Relaxed point defects in BiGaTeO6 (P-31c)

Each is one defect in a periodic cell, named by the atoms that it adds and removes. Nearby atoms may have rearranged, and its site needn't be the most stable one. Unless it was free, the lattice is the bulk crystal's, which may come from another functional.

O in place of one Te atom (Bi8Ga8O49Te7, charge +1, atomic moments summing to 2.6 μB), loosely relaxed in r2SCAN+rVV10:
72
Lattice="0 0 9.955 10.3104 0 0 5.1552 8.9291 0" pbc="T T T"
Bi 5.132 0.054 0.036
Bi 7.715 4.466 0.007
Bi 5.219 8.909 0.064
O 4.251 1.553 1.201
O 4.481 4.454 1.345
O 6.981 8.88 1.272
O 7.109 0.02 1.368
O 6.869 2.774 1.409
O 9.652 4.515 1.403
O 6.727 6.03 1.439
O 11.893 6.095 1.411
O 4.235 7.202 1.408
O 9.388 7.306 1.351
O 9.395 1.61 1.485
O 1.718 2.855 1.642
Ga 5.093 2.837 2.314
Ga 7.661 7.53 2.407
Te 7.741 1.457 2.493
Ga 10.254 3.048 2.534
Te 5.132 5.871 2.497
Te 10.286 6.004 2.468
Ga 12.897 7.415 2.468
O 2.303 2.026 2.748
O 3.342 2.789 3.432
O 6.09 1.576 3.499
O 5.715 4.367 3.543
O 8.675 6.161 3.502
O 11.228 7.296 3.539
O 8.389 0.002 3.575
O 8.647 2.757 3.606
O 10.894 4.581 3.613
O 3.522 6.048 3.551
O 6.036 7.193 3.582
O 1.185 1.905 3.653
O 8.407 8.809 3.662
Bi 7.704 4.492 4.957
Bi 12.806 4.52 5.02
Bi 5.169 8.838 5.026
Bi 10.325 8.925 4.954
O 9.407 1.623 6.422
O 4.217 1.688 6.365
O 6.759 2.841 6.379
O 11.89 2.832 6.433
O 9.623 4.407 6.389
O 4.492 4.452 6.366
O 6.815 6.148 6.4
O 11.968 6.155 6.418
O 9.328 7.287 6.405
O 14.5 7.321 6.396
O 7.054 8.894 6.437
O 12.252 8.898 6.415
Te 5.15 2.984 7.435
Ga 2.579 1.502 7.491
Ga 7.737 1.501 7.475
Te 10.296 2.964 7.488
Ga 5.18 5.943 7.465
Ga 10.289 5.937 7.478
Te 7.749 7.44 7.489
Te 12.89 7.462 7.5
O 6.059 1.654 8.516
O 3.553 2.875 8.505
O 5.815 4.42 8.533
O 10.963 4.431 8.544
O 13.817 6.117 8.532
O 11.234 1.667 8.601
O 8.707 2.825 8.554
O 8.649 6.128 8.557
O 6.142 7.304 8.554
O 11.291 7.303 8.567
O 8.458 8.902 8.55
O 13.582 8.893 8.573
Bi 2.621 4.495 9.92

O in place of one Te atom (Bi8Ga8O49Te7, charge -1, atomic moments summing to 2.7 μB), loosely relaxed in r2SCAN+rVV10:
72
Lattice="0 0 9.955 10.3104 0 0 5.1552 8.9291 0" pbc="T T T"
Bi 7.71 4.419 0.014
Bi 5.172 8.91 0.034
Bi 5.159 0.097 0.061
Bi 12.839 4.421 0.06
O 11.952 2.922 1.248
O 6.955 8.869 1.169
O 4.264 1.555 1.328
O 7.151 0.047 1.41
O 9.402 1.646 1.418
O 4.464 4.414 1.412
O 9.576 4.596 1.405
O 6.735 6.048 1.375
O 11.853 6.15 1.408
O 4.214 7.176 1.39
O 9.377 7.399 1.438
O 6.846 2.776 1.459
Ga 7.621 7.574 2.344
Ga 10.45 3.025 2.366
Te 7.814 1.493 2.51
Ga 5.056 2.828 2.494
Te 5.147 5.875 2.462
Te 10.266 6.033 2.494
Ga 12.903 7.428 2.492
O 2.339 1.324 3.121
O 5.879 4.465 3.524
O 10.937 4.555 3.527
O 3.55 6.028 3.541
O 8.664 6.25 3.542
O 6.027 7.222 3.507
O 8.49 0.011 3.555
O 6.231 1.586 3.597
O 8.77 2.795 3.555
O 11.229 7.324 3.566
O 2.765 0.119 3.734
O 1.084 1.735 3.685
O 3.779 2.802 3.876
Bi 2.628 4.341 4.89
Bi 7.75 4.498 4.92
Bi 5.119 0.078 4.982
Bi 5.194 8.852 5.003
O 12.114 8.92 6.326
O 9.382 1.645 6.357
O 1.606 2.774 6.413
O 6.732 2.888 6.378
O 9.651 4.402 6.374
O 4.467 4.454 6.386
O 6.8 6.15 6.372
O 11.942 6.151 6.39
O 9.325 7.285 6.388
O 14.441 7.33 6.356
O 4.251 1.653 6.479
O 7.086 8.89 6.453
Ga 7.704 1.513 7.41
Te 10.313 2.945 7.45
Te 12.827 7.459 7.444
Ga 2.586 1.474 7.541
Te 5.144 3.024 7.479
Ga 10.312 5.925 7.453
Ga 5.125 5.995 7.45
Te 7.752 7.423 7.485
O 11.21 1.627 8.545
O 8.717 2.817 8.507
O 10.983 4.402 8.527
O 5.791 4.479 8.541
O 8.648 6.088 8.531
O 13.797 6.192 8.517
O 6.144 7.298 8.529
O 11.246 7.306 8.538
O 13.47 8.927 8.461
O 6.088 1.738 8.552
O 3.541 2.875 8.56
O 8.465 8.869 8.567

O in place of one Te atom (Bi8Ga8O49Te7, charge -3, atomic moments summing to 0.9 μB), loosely relaxed in r2SCAN+rVV10:
72
Lattice="0 0 9.955 10.3104 0 0 5.1552 8.9291 0" pbc="T T T"
Bi 7.799 4.463 0.021
Bi 10.473 8.883 0.001
Bi 5.171 8.882 0.162
O 4.417 1.517 1.082
O 4.499 4.418 1.229
O 7.271 0.04 1.395
O 6.981 2.754 1.353
O 6.734 5.957 1.413
O 11.839 6.219 1.411
O 4.188 7.122 1.407
O 9.307 7.344 1.431
O 6.766 8.832 1.433
O 9.72 4.5 1.482
O 9.503 1.685 1.628
O 1.803 3.042 1.673
Ga 5.2 2.799 2.184
O 2.63 2.079 2.304
Te 5.107 5.794 2.449
Te 10.252 6.056 2.492
Ga 7.597 7.569 2.483
Te 7.826 1.466 2.554
Ga 12.924 7.437 2.588
Ga 10.369 3.036 2.736
O 3.522 2.733 3.225
O 6.134 1.561 3.441
O 5.739 4.281 3.452
O 3.458 5.89 3.474
O 8.651 6.098 3.522
O 11.15 7.409 3.531
O 8.511 0.029 3.606
O 8.578 2.872 3.648
O 6.007 6.995 3.593
O 10.929 4.71 3.67
O 7.97 8.747 3.959
O 11.31 2.227 4.129
Bi 0.641 0.201 4.739
Bi 4.811 0.048 4.856
Bi 2.415 4.135 4.892
Bi 7.613 4.513 4.92
O 6.766 2.78 6.315
O 4.587 4.442 6.329
O 11.973 5.958 6.271
O 14.499 7.275 6.317
O 12.103 8.798 6.252
O 9.477 1.555 6.447
O 4.14 1.756 6.419
O 9.558 4.337 6.396
O 6.85 6.257 6.395
O 9.325 7.34 6.41
O 1.932 0.087 6.602
O 11.929 2.896 6.649
Ga 7.712 1.357 7.337
Te 12.875 7.374 7.285
Te 5.198 3.012 7.432
Ga 10.297 5.876 7.363
Ga 5.184 6.003 7.4
Te 10.245 2.9 7.549
Te 7.763 7.49 7.551
Ga 2.605 1.564 7.715
O 6.057 1.636 8.445
O 11.344 7.096 8.415
O 13.406 8.793 8.434
O 5.948 4.449 8.472
O 3.526 6.081 8.451
O 8.684 6.145 8.536
O 8.631 2.713 8.55
O 3.629 2.973 8.587
O 10.811 4.407 8.606
O 6.163 7.3 8.588
O 8.492 8.909 8.645
O 11.245 1.717 8.736
Bi 12.873 4.632 9.867

O in place of one Te atom (Bi8Ga8O49Te7, charge -5, atomic moments summing to 0.9 μB), loosely relaxed in r2SCAN+rVV10:
72
Lattice="0 0 9.955 10.3104 0 0 5.1552 8.9291 0" pbc="T T T"
Bi 7.676 4.488 0.079
Bi 4.608 0.249 0.228
Bi 2.72 3.874 0.23
Bi 0.52 0.409 0.301
O 4.095 2.226 1.009
O 11.506 2.529 0.972
O 7.654 8.723 0.992
O 9.124 1.667 1.393
O 6.737 2.872 1.438
O 9.606 4.547 1.354
O 4.591 4.721 1.43
O 6.915 0.04 1.489
O 12.071 5.96 1.5
O 6.9 6.128 1.504
O 9.58 7.215 1.459
O 4.433 7.472 1.581
Ga 10.254 2.965 2.304
Ga 12.958 7.472 2.435
Te 7.586 1.52 2.492
Ga 4.918 3.029 2.512
Te 10.426 5.899 2.48
Te 5.293 6.051 2.555
Ga 7.915 7.632 2.551
O 0.927 0.577 2.751
O 5.972 1.679 3.519
O 8.559 2.841 3.53
O 3.406 3.134 3.545
O 10.997 4.352 3.462
O 8.266 0.106 3.617
O 11.051 1.64 3.558
O 5.876 4.526 3.586
O 8.847 6.032 3.568
O 11.366 7.119 3.623
O 8.676 8.884 3.642
O 3.718 6.266 3.662
O 6.298 7.179 3.719
Bi 2.655 4.513 4.863
Bi 7.748 4.515 4.911
Bi 10.311 8.83 4.881
Bi 15.289 8.749 5.115
O 4.265 1.691 6.22
O 11.87 2.83 6.202
O 7.004 8.8 6.277
O 9.396 1.684 6.372
O 6.81 2.845 6.393
O 4.533 4.447 6.371
O 9.672 4.483 6.379
O 9.287 7.237 6.389
O 6.775 6.06 6.464
O 11.974 6.267 6.548
O 14.5 7.285 6.537
O 12.391 8.909 6.504
Ga 2.572 1.475 7.16
Te 5.178 2.954 7.381
Te 10.344 3.018 7.398
Te 7.709 7.401 7.452
Ga 7.772 1.465 7.584
Ga 5.107 5.946 7.619
Ga 10.377 6.004 7.579
Te 12.873 7.494 7.717
O 3.25 0.032 8.329
O 0.997 1.642 8.328
O 3.501 2.786 8.317
O 6.025 1.672 8.498
O 8.771 2.871 8.526
O 11.051 4.388 8.505
O 5.758 4.375 8.576
O 8.666 6.155 8.581
O 6.186 7.311 8.58
O 8.471 0.011 8.705
O 13.81 6.126 8.661
O 11.236 7.382 8.688

Ga in place of one O atom (Bi8Ga9O47Te8, charge +1), loosely relaxed in r2SCAN+rVV10:
72
Lattice="0 0 9.955 10.3104 0 0 5.1552 8.9291 0" pbc="T T T"
Bi 5.37 0.059 0.021
Bi 12.836 4.525 0.014
Ga 7.358 7.853 0.3
O 4.367 1.584 1.31
O 4.51 4.508 1.339
O 7.219 0.113 1.374
O 6.897 2.846 1.419
O 11.986 2.988 1.408
O 11.835 6.239 1.366
O 4.215 7.262 1.401
O 9.384 1.735 1.453
O 9.638 4.55 1.451
O 6.811 6.063 1.489
O 9.2 7.294 1.502
Te 2.568 1.434 2.375
Ga 5.167 2.965 2.404
Te 7.796 1.553 2.529
Ga 10.398 3.064 2.534
Te 5.113 5.937 2.461
Te 10.313 5.994 2.506
Ga 12.889 7.481 2.513
Ga 7.764 7.313 2.929
O 3.555 2.691 3.465
O 5.775 4.502 3.542
O 3.507 6.065 3.516
O 11.185 7.387 3.511
O 8.438 0.072 3.57
O 6.2 1.695 3.553
O 11.294 1.755 3.634
O 8.716 2.836 3.603
O 11.058 4.599 3.571
O 5.989 7.285 3.554
O 8.789 5.976 3.715
O 8.367 8.883 3.732
Bi 10.338 0.141 4.949
Bi 2.631 4.348 4.924
Bi 5.13 0.095 4.953
Bi 7.672 4.341 5.009
O 11.995 6.027 6.316
O 6.818 6.143 6.318
O 4.216 7.303 6.347
O 9.377 7.303 6.338
O 12.232 8.842 6.326
O 1.945 0.002 6.395
O 9.348 1.684 6.378
O 6.689 2.759 6.402
O 11.88 2.829 6.434
O 4.518 4.415 6.387
O 9.571 4.41 6.412
O 4.187 1.67 6.466
Te 7.77 7.432 7.343
Ga 7.686 1.434 7.41
Ga 10.328 5.928 7.426
Ga 5.178 5.952 7.435
Te 12.904 7.367 7.359
Ga 2.551 1.496 7.539
Te 5.12 2.981 7.509
Te 10.279 2.967 7.472
O 11.334 7.23 8.447
O 11.18 1.638 8.549
O 5.863 4.426 8.53
O 3.551 6.15 8.491
O 8.645 6.179 8.522
O 6.216 7.287 8.516
O 13.462 8.861 8.488
O 6.076 1.665 8.568
O 8.693 2.732 8.562
O 3.531 2.855 8.59
O 10.894 4.41 8.567
O 8.397 8.83 8.595
Bi 9.987 0.147 9.925
Bi 7.797 4.358 9.927

Ga in place of one O atom (Bi8Ga9O47Te8, charge +3), loosely relaxed in r2SCAN+rVV10:
72
Lattice="0 0 9.955 10.3104 0 0 5.1552 8.9291 0" pbc="T T T"
Bi 5.389 0.164 0.037
Bi 12.847 4.52 0.027
Ga 7.815 7.264 0.098
O 4.305 1.657 1.321
O 4.577 4.596 1.319
O 7.138 0.097 1.433
O 9.283 1.716 1.39
O 6.81 2.776 1.417
O 11.944 2.905 1.356
O 9.59 4.556 1.422
O 11.799 6.218 1.369
O 14.492 7.341 1.436
O 6.817 6.404 1.46
O 9.171 7.372 1.461
Te 2.538 1.394 2.311
Ga 5.109 3.022 2.44
Ga 10.363 3.031 2.479
Te 5.094 6.025 2.476
Te 10.282 5.966 2.495
Ga 12.833 7.469 2.525
Te 7.747 1.534 2.558
Ga 7.745 7.388 3.021
O 3.457 2.727 3.416
O 11.259 1.688 3.538
O 5.846 4.58 3.481
O 11.011 4.558 3.549
O 13.801 6.081 3.521
O 11.126 7.361 3.504
O 8.378 0.069 3.616
O 6.153 1.736 3.587
O 8.692 2.836 3.576
O 5.971 7.314 3.631
O 3.241 0.029 3.733
O 8.758 6.002 3.685
Bi 2.586 4.377 4.921
Bi 5.168 0.109 4.973
Bi 10.281 0.177 4.961
Bi 7.681 4.336 5.015
O 9.334 1.771 6.375
O 6.672 2.754 6.391
O 11.887 2.85 6.427
O 4.493 4.414 6.391
O 6.803 6.147 6.373
O 12.023 6.085 6.359
O 9.37 7.334 6.422
O 4.262 7.352 6.45
O 12.276 8.872 6.407
O 1.926 0.032 6.459
O 4.194 1.599 6.541
O 9.57 4.487 6.452
Te 7.737 7.454 7.344
Ga 7.709 1.47 7.425
Te 12.933 7.395 7.433
Te 5.106 2.985 7.498
Te 10.298 3.027 7.465
Ga 5.165 5.936 7.48
Ga 10.38 5.977 7.462
Ga 2.527 1.529 7.578
O 11.15 1.669 8.544
O 5.858 4.418 8.527
O 11.355 7.282 8.51
O 6.129 1.749 8.612
O 8.703 2.767 8.569
O 3.535 2.85 8.609
O 10.925 4.446 8.58
O 3.562 6.164 8.559
O 8.617 6.202 8.631
O 13.533 8.923 8.589
O 6.269 7.257 8.668
O 8.288 8.762 8.795
Bi 10.068 0.132 9.929
Bi 7.712 4.154 9.926

Ga in place of one O atom (Bi8Ga9O47Te8, charge +5), loosely relaxed in r2SCAN+rVV10:
72
Lattice="0 0 9.955 10.3104 0 0 5.1552 8.9291 0" pbc="T T T"
Bi 5.354 0.24 0.024
Ga 7.883 7.195 0.025
O 11.832 6.118 1.322
O 7.075 0.026 1.42
O 9.253 1.63 1.379
O 1.635 2.658 1.37
O 6.746 2.661 1.386
O 9.562 4.499 1.361
O 4.617 4.588 1.357
O 6.814 6.495 1.403
O 14.49 7.331 1.396
O 9.22 7.352 1.394
O 4.139 1.724 1.522
Ga 10.274 2.966 2.423
Te 10.296 5.9 2.433
Te 7.708 1.451 2.55
Ga 5.219 3.109 2.533
Te 5.121 6.063 2.468
Ga 12.829 7.401 2.467
Te 2.648 1.733 2.689
Ga 7.757 7.368 2.927
O 3.193 0.108 3.503
O 0.964 1.606 3.541
O 8.673 2.757 3.547
O 11 4.456 3.462
O 5.984 4.654 3.455
O 3.544 6.105 3.535
O 11.161 7.252 3.485
O 6.131 1.704 3.611
O 8.779 6.022 3.634
O 5.998 7.377 3.591
O 13.465 8.925 3.617
O 3.572 2.98 3.703
Bi 5.309 0.02 5.039
Bi 10.167 0.061 5.033
Bi 7.771 4.354 5.008
Bi 12.804 4.613 5.062
O 6.748 6.126 6.304
O 1.898 0.022 6.389
O 7.131 0.006 6.438
O 9.365 1.796 6.379
O 6.682 2.804 6.359
O 11.939 2.876 6.415
O 4.414 4.415 6.391
O 9.658 4.515 6.45
O 9.342 7.32 6.414
O 4.248 1.528 6.51
O 11.932 6.239 6.458
O 14.502 7.352 6.503
Te 7.681 7.43 7.281
Ga 7.748 1.56 7.426
Te 5.105 2.969 7.445
Ga 2.542 1.499 7.515
Te 10.353 3.052 7.466
Ga 5.125 5.919 7.479
Te 12.89 7.47 7.546
Ga 10.323 6.012 7.563
O 11.182 1.674 8.526
O 5.798 4.413 8.505
O 8.399 0.042 8.625
O 6.177 1.791 8.592
O 3.568 2.767 8.59
O 8.743 2.824 8.566
O 11.002 4.473 8.591
O 8.571 6.121 8.569
O 13.802 6.153 8.6
O 6.232 7.225 8.604
O 11.281 7.42 8.602
O 8.268 8.699 8.753
Bi 10.126 0.116 9.917
Bi 7.629 4.107 9.912
Bi 2.607 4.475 9.939

Ga in place of one O atom (Bi8Ga9O47Te8, charge -1), loosely relaxed in r2SCAN+rVV10:
72
Lattice="0 0 9.955 10.3104 0 0 5.1552 8.9291 0" pbc="T T T"
Bi 9.869 0.179 0.032
Bi 7.892 4.428 0.024
Bi 12.83 4.578 0.029
Bi 10.463 8.917 0.076
Ga 7.138 8.091 0.266
O 8.672 7.742 1.197
O 4.453 1.608 1.292
O 9.71 4.435 1.337
O 6.976 2.881 1.437
O 1.76 3.017 1.443
O 4.492 4.525 1.352
O 6.75 6.116 1.446
O 12.052 6.226 1.438
O 7.218 0.144 1.457
O 9.463 1.719 1.549
O 4.223 7.3 1.46
Te 2.612 1.414 2.365
Ga 5.222 2.982 2.376
Ga 10.45 3.098 2.528
Te 5.129 5.956 2.468
Te 10.37 6.058 2.495
Te 7.842 1.582 2.572
Ga 12.946 7.51 2.617
Ga 7.791 7.278 2.895
O 3.626 2.657 3.454
O 5.806 4.51 3.515
O 6.005 7.314 3.545
O 8.524 0.123 3.616
O 6.25 1.738 3.58
O 1.056 1.797 3.637
O 8.765 2.874 3.621
O 11.066 4.629 3.565
O 3.573 6.051 3.588
O 11.373 7.424 3.699
O 8.354 8.852 3.74
O 8.611 5.932 3.826
Bi 5.162 0.086 4.928
Bi 2.637 4.304 4.922
Bi 0.1 0.143 4.954
Bi 7.653 4.367 4.993
O 12.203 8.79 6.242
O 9.598 4.374 6.347
O 12.031 5.962 6.274
O 6.818 6.136 6.31
O 4.236 7.299 6.329
O 9.402 7.323 6.328
O 9.302 1.648 6.377
O 6.603 2.671 6.418
O 11.834 2.763 6.408
O 4.491 4.39 6.384
O 7.1 8.888 6.436
O 4.12 1.661 6.492
Te 12.894 7.341 7.307
Ga 7.613 1.398 7.399
Ga 5.188 5.919 7.429
Ga 10.352 5.88 7.355
Te 7.803 7.388 7.352
Te 5.074 2.949 7.538
Te 10.239 2.934 7.457
Ga 2.514 1.478 7.562
O 8.71 6.1 8.434
O 11.332 7.15 8.398
O 13.348 8.825 8.403
O 11.131 1.613 8.546
O 8.64 2.755 8.537
O 5.834 4.389 8.525
O 10.899 4.368 8.519
O 3.567 6.158 8.464
O 6.279 7.198 8.533
O 5.996 1.605 8.597
O 3.481 2.846 8.612
O 8.354 8.817 8.636

Ga in place of one O atom (Bi8Ga9O47Te8, charge +2, atomic moments summing to 0.8 μB), loosely relaxed in r2SCAN+rVV10:
72
Lattice="0 0 9.955 10.3104 0 0 5.1552 8.9291 0" pbc="T T T"
Bi 5.351 0.136 0.025
Bi 12.842 4.495 0.031
Ga 7.625 7.521 0.186
O 4.305 1.645 1.329
O 4.524 4.562 1.344
O 7.128 0.105 1.401
O 9.31 1.713 1.421
O 6.826 2.824 1.421
O 11.943 2.894 1.379
O 11.825 6.197 1.377
O 14.52 7.319 1.41
O 9.613 4.528 1.454
O 6.822 6.176 1.477
O 9.177 7.308 1.507
Te 2.551 1.396 2.359
Ga 5.111 3.012 2.446
Te 7.744 1.544 2.531
Ga 10.37 3.016 2.519
Te 5.11 5.996 2.467
Te 10.303 5.956 2.516
Ga 12.855 7.475 2.496
Ga 7.775 7.351 2.992
O 3.471 2.725 3.451
O 5.799 4.556 3.526
O 13.821 6.106 3.521
O 11.166 7.35 3.517
O 8.363 0.069 3.584
O 6.153 1.728 3.573
O 11.262 1.678 3.589
O 8.689 2.823 3.592
O 11.034 4.549 3.573
O 5.993 7.328 3.578
O 3.273 0.001 3.735
O 8.778 5.978 3.725
Bi 2.616 4.398 4.935
Bi 5.187 0.097 4.976
Bi 10.262 0.152 4.961
Bi 7.673 4.333 5.023
O 1.909 0.034 6.372
O 9.342 1.764 6.375
O 6.695 2.747 6.407
O 11.873 2.893 6.428
O 4.526 4.417 6.39
O 6.821 6.144 6.366
O 11.992 6.073 6.383
O 4.23 7.3 6.409
O 9.366 7.325 6.409
O 12.278 8.861 6.399
O 4.196 1.652 6.472
O 9.531 4.497 6.487
Te 7.731 7.488 7.339
Ga 7.72 1.453 7.448
Te 12.929 7.385 7.436
Ga 2.534 1.539 7.514
Te 5.126 2.98 7.5
Te 10.277 3.03 7.48
Ga 5.173 5.937 7.474
Ga 10.339 5.992 7.501
O 11.176 1.687 8.53
O 5.868 4.418 8.537
O 3.552 6.136 8.548
O 11.351 7.289 8.523
O 6.105 1.698 8.595
O 8.701 2.756 8.583
O 3.54 2.859 8.58
O 10.884 4.458 8.606
O 6.196 7.319 8.567
O 8.326 8.876 8.614
O 13.557 8.891 8.557
O 8.58 6.312 8.686
Bi 10.111 0.147 9.931
Bi 7.759 4.246 9.945

Ga in place of one O atom (Bi8Ga9O47Te8, charge +4, atomic moments summing to 0.8 μB), loosely relaxed in r2SCAN+rVV10:
72
Lattice="0 0 9.955 10.3104 0 0 5.1552 8.9291 0" pbc="T T T"
Bi 5.382 0.164 0.027
Bi 12.876 4.516 0.005
Ga 7.827 7.223 0.06
O 4.579 4.587 1.336
O 11.801 6.202 1.349
O 7.121 0.078 1.428
O 4.251 1.663 1.399
O 9.275 1.694 1.383
O 6.789 2.742 1.413
O 1.648 2.829 1.357
O 9.588 4.538 1.398
O 6.806 6.427 1.435
O 14.481 7.332 1.413
O 9.167 7.371 1.437
Te 2.601 1.528 2.468
Ga 10.335 3.013 2.458
Ga 5.155 3.061 2.48
Te 10.286 5.948 2.476
Te 5.096 6.04 2.468
Ga 12.828 7.451 2.509
Te 7.738 1.507 2.556
Ga 7.746 7.374 2.98
O 0.956 1.653 3.528
O 3.507 2.819 3.525
O 11.013 4.528 3.514
O 5.89 4.614 3.473
O 13.818 6.098 3.528
O 11.13 7.335 3.499
O 8.356 0.044 3.617
O 6.152 1.73 3.601
O 8.696 2.807 3.568
O 5.976 7.348 3.601
O 3.233 0.054 3.657
O 8.762 6.006 3.666
Bi 5.23 0.085 5.004
Bi 10.231 0.121 4.997
Bi 7.711 4.338 5.015
Bi 12.868 4.473 4.986
O 6.782 6.144 6.342
O 1.922 0.031 6.426
O 9.34 1.772 6.378
O 6.672 2.768 6.385
O 11.904 2.852 6.422
O 4.472 4.416 6.395
O 9.596 4.489 6.449
O 11.99 6.136 6.39
O 9.366 7.328 6.411
O 12.275 8.893 6.413
O 4.214 1.573 6.542
O 14.549 7.356 6.468
Te 7.722 7.448 7.312
Ga 7.717 1.502 7.429
Te 5.106 2.981 7.49
Te 10.317 3.029 7.464
Ga 5.158 5.929 7.481
Ga 10.353 5.982 7.497
Te 12.915 7.42 7.469
Ga 2.534 1.517 7.563
O 11.159 1.663 8.537
O 5.841 4.417 8.526
O 11.327 7.324 8.536
O 8.373 0.008 8.602
O 6.14 1.758 8.613
O 3.541 2.832 8.608
O 8.718 2.778 8.571
O 10.952 4.45 8.58
O 8.601 6.171 8.596
O 13.849 6.16 8.567
O 6.26 7.246 8.642
O 8.283 8.738 8.779
Bi 10.078 0.127 9.922
Bi 7.691 4.134 9.924

Ga in place of one Bi atom (Bi7Ga9O48Te8, charge -2), loosely relaxed in r2SCAN+rVV10:
72
Lattice="0 0 9.955 10.3104 0 0 5.1552 8.9291 0" pbc="T T T"
Ga 5.162 8.928 -0.001
O 1.968 0.036 1.42
O 7.036 0.029 1.434
O 4.195 1.635 1.417
O 9.322 1.632 1.428
O 1.683 2.825 1.446
O 6.805 2.802 1.41
O 4.504 4.482 1.398
O 9.656 4.499 1.404
O 6.776 6.062 1.444
O 11.906 6.085 1.418
O 4.232 7.239 1.427
O 9.403 7.252 1.417
Te 2.587 1.471 2.484
Te 7.751 1.486 2.48
Ga 5.165 2.977 2.49
Ga 10.307 2.95 2.472
Te 10.316 5.943 2.493
Te 5.149 5.957 2.478
Ga 12.912 7.44 2.474
Ga 7.727 7.454 2.474
O 3.259 0.029 3.595
O 8.382 0.027 3.587
O 0.996 1.632 3.571
O 6.15 1.638 3.564
O 3.513 2.783 3.565
O 8.656 2.809 3.58
O 5.808 4.499 3.57
O 10.968 4.493 3.569
O 3.553 6.078 3.58
O 8.721 6.093 3.556
O 6.088 7.25 3.574
O 11.236 7.25 3.56
Bi 2.581 4.461 4.972
Bi 7.735 4.46 4.972
Bi 5.157 8.927 4.973
Bi 10.314 8.927 4.973
O 12.213 8.894 6.349
O 4.234 1.672 6.386
O 9.382 1.674 6.373
O 6.749 2.829 6.392
O 11.918 2.844 6.367
O 4.504 4.429 6.38
O 9.664 4.424 6.375
O 6.816 6.112 6.365
O 11.961 6.14 6.381
O 9.321 7.286 6.379
O 14.476 7.29 6.376
O 7.087 8.895 6.359
Ga 2.557 1.481 7.472
Ga 7.744 1.469 7.473
Te 5.155 2.977 7.456
Te 10.322 2.965 7.468
Ga 10.308 5.947 7.452
Ga 5.165 5.972 7.476
Te 7.721 7.437 7.465
Te 12.885 7.455 7.463
O 6.068 1.668 8.531
O 11.239 1.685 8.521
O 3.563 2.837 8.53
O 8.695 2.863 8.503
O 5.814 4.421 8.543
O 10.968 4.442 8.546
O 8.668 6.121 8.533
O 13.787 6.097 8.5
O 6.152 7.286 8.52
O 11.276 7.286 8.528
O 8.435 8.894 8.511
O 13.503 8.887 8.528
Bi 2.58 4.461 9.952
Bi 7.736 4.462 9.951
Bi 10.314 8.925 9.95

Ga in place of one Bi atom (Bi7Ga9O48Te8, charge -1, atomic moments summing to 0.9 μB), loosely relaxed in r2SCAN+rVV10:
72
Lattice="0 0 9.955 10.3104 0 0 5.1552 8.9291 0" pbc="T T T"
Ga 5.162 8.928 0.001
O 1.867 0.049 1.375
O 7.048 0.013 1.413
O 4.167 1.637 1.391
O 9.352 1.56 1.379
O 1.663 2.83 1.424
O 6.815 2.779 1.389
O 4.516 4.503 1.379
O 9.653 4.501 1.402
O 6.787 6.076 1.426
O 11.908 6.089 1.416
O 4.284 7.303 1.383
O 9.397 7.259 1.415
Te 2.562 1.475 2.453
Te 7.758 1.468 2.451
Ga 5.162 2.975 2.481
Ga 10.304 2.954 2.453
Te 10.313 5.948 2.495
Te 5.162 5.972 2.453
Ga 12.915 7.437 2.459
Ga 7.726 7.459 2.459
O 3.25 0.034 3.539
O 6.154 1.623 3.534
O 3.498 2.786 3.538
O 8.657 2.797 3.525
O 5.817 4.508 3.546
O 3.561 6.085 3.529
O 8.384 0.027 3.571
O 0.988 1.638 3.558
O 10.968 4.496 3.569
O 8.718 6.094 3.559
O 6.09 7.251 3.563
O 11.236 7.255 3.561
Bi 2.58 4.46 4.975
Bi 7.734 4.46 4.975
Bi 5.158 8.926 4.974
Bi 10.313 8.927 4.974
O 4.234 1.669 6.388
O 9.378 1.67 6.386
O 6.751 2.828 6.39
O 11.908 2.835 6.419
O 4.503 4.428 6.378
O 9.654 4.413 6.399
O 6.817 6.126 6.418
O 11.975 6.135 6.405
O 9.32 7.3 6.409
O 14.485 7.286 6.387
O 7.088 8.897 6.377
O 12.22 8.888 6.406
Ga 2.556 1.485 7.492
Ga 7.742 1.463 7.491
Te 10.307 2.95 7.494
Te 5.156 2.977 7.453
Ga 10.311 5.946 7.462
Ga 5.171 5.97 7.492
Te 12.909 7.446 7.491
Te 7.716 7.454 7.494
O 6.071 1.664 8.533
O 3.563 2.835 8.533
O 8.683 2.847 8.522
O 5.818 4.423 8.545
O 13.811 6.093 8.52
O 8.425 8.909 8.533
O 11.186 1.62 8.566
O 10.954 4.419 8.567
O 8.659 6.144 8.555
O 11.304 7.284 8.553
O 6.124 7.361 8.566
O 13.602 8.872 8.569
Bi 2.58 4.463 9.948
Bi 7.736 4.463 9.949
Bi 10.314 8.924 9.949
